Relaxed structures from a DFT study of Mo (Im-3m); under a constant hydrostatic pressure of 8 GPa, in shear on (112) along [-1-11]

They can include metastable forms, forms that only their symmetry keeps from distorting, and reference structures, such as a clean host or a free molecule. Many lattices were held, and may come from another functional.

The crystal (Mo), relaxed in r2SCAN with the lattice free, under a hydrostatic pressure of 8 GPa:
{"group": "Im-3m", "cell": {"a": 3.122}, "sites": [["Mo", "2a", 0, 0, 0]]}

The crystal (Mo), relaxed in r2SCAN with its shear strain held at 1.4% and its other strains free, under a hydrostatic pressure of 8 GPa:
{"group": "C2/m", "cell": {"a": 3.14, "b": 4.422, "c": 2.689, "beta": 125.39}, "sites": [["Mo", "2a", 0, 0, 0]]}

The crystal (Mo), relaxed in r2SCAN with its shear strain held at 3.5% and its other strains free, under a hydrostatic pressure of 8 GPa:
{"group": "C2/m", "cell": {"a": 3.168, "b": 4.432, "c": 2.669, "beta": 125.66}, "sites": [["Mo", "2a", 0, 0, 0]]}

The crystal (Mo), relaxed in r2SCAN with its shear strain held at 7% and its other strains free, under a hydrostatic pressure of 8 GPa:
{"group": "C2/m", "cell": {"a": 3.218, "b": 4.454, "c": 2.641, "beta": 126.33}, "sites": [["Mo", "2a", 0, 0, 0]]}

The crystal (Mo), relaxed in r2SCAN with its shear strain held at 10.5% and its other strains free, under a hydrostatic pressure of 8 GPa:
{"group": "C2/m", "cell": {"a": 3.271, "b": 4.477, "c": 2.62, "beta": 127.21}, "sites": [["Mo", "2a", 0, 0, 0]]}

The crystal (Mo), relaxed in r2SCAN with its shear strain held at 14% and its other strains free, under a hydrostatic pressure of 8 GPa:
{"group": "C2/m", "cell": {"a": 3.327, "b": 4.502, "c": 2.606, "beta": 128.28}, "sites": [["Mo", "2a", 0, 0, 0]]}

The crystal (Mo), relaxed in r2SCAN with its shear strain held at 21% and its other strains free, under a hydrostatic pressure of 8 GPa:
{"group": "C2/m", "cell": {"a": 3.444, "b": 4.553, "c": 2.594, "beta": 130.72}, "sites": [["Mo", "2a", 0, 0, 0]]}

The crystal (Mo), relaxed in r2SCAN with its shear strain held at 19.25% and its other strains free, under a hydrostatic pressure of 8 GPa:
{"group": "C2/m", "cell": {"a": 3.415, "b": 4.54, "c": 2.596, "beta": 130.1}, "sites": [["Mo", "2a", 0, 0, 0]]}

The crystal (Mo), relaxed in r2SCAN with its shear strain held at 17.5% and its other strains free, under a hydrostatic pressure of 8 GPa:
{"group": "C2/m", "cell": {"a": 3.385, "b": 4.527, "c": 2.598, "beta": 129.47}, "sites": [["Mo", "2a", 0, 0, 0]]}

The crystal (Mo), relaxed in PBEsol with the lattice free, under a hydrostatic pressure of 8 GPa:
{"group": "Im-3m", "cell": {"a": 3.102}, "sites": [["Mo", "2a", 0, 0, 0]]}

The crystal (Mo), relaxed in PBEsol with its shear strain held at 1.4% and its other strains free, under a hydrostatic pressure of 8 GPa:
{"group": "C2/m", "cell": {"a": 3.121, "b": 4.393, "c": 2.672, "beta": 125.4}, "sites": [["Mo", "2a", 0, 0, 0]]}

The crystal (Mo), relaxed in PBEsol with its shear strain held at 3.5% and its other strains free, under a hydrostatic pressure of 8 GPa:
{"group": "C2/m", "cell": {"a": 3.149, "b": 4.403, "c": 2.653, "beta": 125.68}, "sites": [["Mo", "2a", 0, 0, 0]]}

The crystal (Mo), relaxed in PBEsol with its shear strain held at 7% and its other strains free, under a hydrostatic pressure of 8 GPa:
{"group": "C2/m", "cell": {"a": 3.199, "b": 4.421, "c": 2.626, "beta": 126.34}, "sites": [["Mo", "2a", 0, 0, 0]]}

The crystal (Mo), relaxed in PBEsol with its shear strain held at 10.5% and its other strains free, under a hydrostatic pressure of 8 GPa:
{"group": "C2/m", "cell": {"a": 3.253, "b": 4.44, "c": 2.606, "beta": 127.19}, "sites": [["Mo", "2a", 0, 0, 0]]}

The crystal (Mo), relaxed in PBEsol with its shear strain held at 14% and its other strains free, under a hydrostatic pressure of 8 GPa:
{"group": "C2/m", "cell": {"a": 3.309, "b": 4.461, "c": 2.592, "beta": 128.24}, "sites": [["Mo", "2a", 0, 0, 0]]}

The crystal (Mo), relaxed in PBEsol with its shear strain held at 21% and its other strains free, under a hydrostatic pressure of 8 GPa:
{"group": "C2/m", "cell": {"a": 3.428, "b": 4.503, "c": 2.581, "beta": 130.63}, "sites": [["Mo", "2a", 0, 0, 0]]}

The crystal (Mo), relaxed in PBEsol with its shear strain held at 19.25% and its other strains free, under a hydrostatic pressure of 8 GPa:
{"group": "C2/m", "cell": {"a": 3.398, "b": 4.493, "c": 2.583, "beta": 130.04}, "sites": [["Mo", "2a", 0, 0, 0]]}

The crystal (Mo), relaxed in PBEsol with its shear strain held at 17.5% and its other strains free, under a hydrostatic pressure of 8 GPa:
{"group": "C2/m", "cell": {"a": 3.368, "b": 4.482, "c": 2.585, "beta": 129.41}, "sites": [["Mo", "2a", 0, 0, 0]]}

The crystal (Mo), relaxed in RPBE with the lattice free, under a hydrostatic pressure of 8 GPa:
{"group": "Im-3m", "cell": {"a": 3.144}, "sites": [["Mo", "2a", 0, 0, 0]]}

The crystal (Mo), relaxed in RPBE with its shear strain held at 1.4% and its other strains free, under a hydrostatic pressure of 8 GPa:
{"group": "C2/m", "cell": {"a": 3.162, "b": 4.452, "c": 2.708, "beta": 125.4}, "sites": [["Mo", "2a", 0, 0, 0]]}

The crystal (Mo), relaxed in RPBE with its shear strain held at 3.5% and its other strains free, under a hydrostatic pressure of 8 GPa:
{"group": "C2/m", "cell": {"a": 3.191, "b": 4.461, "c": 2.688, "beta": 125.68}, "sites": [["Mo", "2a", 0, 0, 0]]}

The crystal (Mo), relaxed in RPBE with its shear strain held at 7% and its other strains free, under a hydrostatic pressure of 8 GPa:
{"group": "C2/m", "cell": {"a": 3.242, "b": 4.48, "c": 2.661, "beta": 126.34}, "sites": [["Mo", "2a", 0, 0, 0]]}

The crystal (Mo), relaxed in RPBE with its shear strain held at 10.5% and its other strains free, under a hydrostatic pressure of 8 GPa:
{"group": "C2/m", "cell": {"a": 3.297, "b": 4.5, "c": 2.641, "beta": 127.2}, "sites": [["Mo", "2a", 0, 0, 0]]}

The crystal (Mo), relaxed in RPBE with its shear strain held at 14% and its other strains free, under a hydrostatic pressure of 8 GPa:
{"group": "C2/m", "cell": {"a": 3.354, "b": 4.522, "c": 2.627, "beta": 128.25}, "sites": [["Mo", "2a", 0, 0, 0]]}

The crystal (Mo), relaxed in RPBE with its shear strain held at 21% and its other strains free, under a hydrostatic pressure of 8 GPa:
{"group": "C2/m", "cell": {"a": 3.474, "b": 4.565, "c": 2.617, "beta": 130.65}, "sites": [["Mo", "2a", 0, 0, 0]]}

The crystal (Mo), relaxed in RPBE with its shear strain held at 19.25% and its other strains free, under a hydrostatic pressure of 8 GPa:
{"group": "C2/m", "cell": {"a": 3.444, "b": 4.554, "c": 2.618, "beta": 130.05}, "sites": [["Mo", "2a", 0, 0, 0]]}

The crystal (Mo), relaxed in RPBE with its shear strain held at 17.5% and its other strains free, under a hydrostatic pressure of 8 GPa:
{"group": "C2/m", "cell": {"a": 3.413, "b": 4.544, "c": 2.62, "beta": 129.42}, "sites": [["Mo", "2a", 0, 0, 0]]}
